Relaxed surfaces of BN (Fmm2)

Miller indices refer to the conventional cell with roughly a = 2.5 Å, b = 7.0 Å, c = 4.3 Å. A slab's termination, or an adsorbate's site, needn't be the most stable one. Unless it was free, the lattice is the bulk crystal's, which may come from another functional.

A (010) slab (5 B and 5 N atoms), relaxed in r2SCAN+rVV10:
10
Lattice="2.502 0 0 -1.251 2.1634 0 0 0 26.3548" pbc="T T F"
N 1.251 0.424 6.631
B 1.251 1.867 6.633
B 1.251 0.435 9.911
N 0 1.155 9.911
N 1.251 0.445 13.177
B 1.251 1.888 13.177
B 1.251 0.435 16.444
N 0 1.155 16.444
N 1.251 0.424 19.724
B 1.251 1.867 19.722
